Relaxed structures: Cs2Zn3N2S

In Cs2Zn3N2S, every S atom was replaced by O, Se or Te. Each began in the structure of Cs2Zn3N2S, and the atoms and the lattice relaxed within its symmetry.

Cs2Zn3N2O (P6/mmm), unstable to distortion according to a learned potential, relaxed in LDA (VASP):
{"group": "P6/mmm", "cell": {"a": 6.096, "c": 6.688}, "sites": [["Cs", "2d", "1/3", "2/3", 0.5], ["N", "2c", "1/3", "2/3", 0], ["O", "1b", 0, 0, 0.5], ["Zn", "3f", 0, 0.5, 0]]}

Cs2Zn3N2Se (P6/mmm), unstable to distortion according to a learned potential, relaxed in LDA (VASP):
{"group": "P6/mmm", "cell": {"a": 6.18, "c": 6.612}, "sites": [["Cs", "2d", "1/3", "2/3", 0.5], ["N", "2c", "1/3", "2/3", 0], ["Se", "1b", 0, 0, 0.5], ["Zn", "3f", 0, 0.5, 0]]}

Cs2Zn3N2Te (P6/mmm), unstable to distortion according to a learned potential, relaxed in LDA (VASP):
{"group": "P6/mmm", "cell": {"a": 6.25, "c": 6.564}, "sites": [["Cs", "2d", "1/3", "2/3", 0.5], ["N", "2c", "1/3", "2/3", 0], ["Te", "1b", 0, 0, 0.5], ["Zn", "3f", 0, 0.5, 0]]}

Cs2Zn3N2Se (P6/mmm), held on the lattice of Cs2Zn3N2S, relaxed in LDA (VASP):
{"group": "P6/mmm", "cell": {"a": 6.148, "c": 6.635}, "sites": [["Cs", "2d", "1/3", "2/3", 0.5], ["N", "2c", "1/3", "2/3", 0], ["Se", "1b", 0, 0, 0.5], ["Zn", "3f", 0, 0.5, 0]]}
